Relaxed point defects in Cu3AsSeS3 (Cm)

Each is one defect in a periodic cell, named by the atoms that it adds and removes. Nearby atoms may have rearranged, and its site needn't be the most stable one. Unless it was free, the lattice is the bulk crystal's, which may come from another functional.

One Cu vacancy (As6Cu17S18Se6), relaxed in r2SCAN:
47
Lattice="7.5517 -3.7545 -5.3048 -7.5974 3.7545 -5.3271 7.5746 7.509 0.0112" pbc="T T T"
S 1.781 -0.008 -9.31
S 5.556 3.759 -9.26
Se 5.589 7.516 -9.302
Se 1.764 3.75 -9.206
Cu 1.789 1.734 -7.881
Cu -2.018 1.939 -7.896
Cu 5.563 1.985 -7.855
Cu 5.556 5.584 -7.896
Cu 1.781 5.734 -7.858
Cu 9.357 5.762 -7.86
S -0.113 1.835 -6.627
S -3.884 1.91 -6.611
S 3.665 1.9 -6.61
S 7.456 1.902 -6.604
S -0.112 5.607 -6.618
S 3.685 5.617 -6.618
S 11.226 5.594 -6.581
S 7.451 5.672 -6.613
Cu 3.731 -0.003 -5.31
As 7.414 0.022 -5.297
Cu -0.033 3.725 -5.329
As 3.635 3.758 -5.274
Cu 7.532 3.784 -5.314
As -0.157 7.488 -5.31
Cu 3.764 7.514 -5.314
As 7.419 7.509 -5.254
As -3.946 3.751 -5.236
As 11.208 3.755 -5.214
S 5.573 -0.004 -3.948
Se -1.968 3.736 -3.874
S 1.791 3.746 -3.94
Se 5.579 3.766 -3.868
S 9.339 3.771 -3.914
Se 1.792 7.511 -3.896
S 5.576 7.509 -3.908
Se 1.786 0.002 -3.85
Cu -1.976 1.769 -2.489
Cu 5.59 1.758 -2.532
Cu 1.787 2.004 -2.49
Cu 1.795 5.534 -2.542
Cu 9.364 5.515 -2.469
Cu 5.6 5.736 -2.485
S 3.701 1.841 -1.277
S 3.68 5.666 -1.276
S -0.096 1.973 -1.246
S 7.473 5.538 -1.234
Cu 3.773 3.754 -0.004
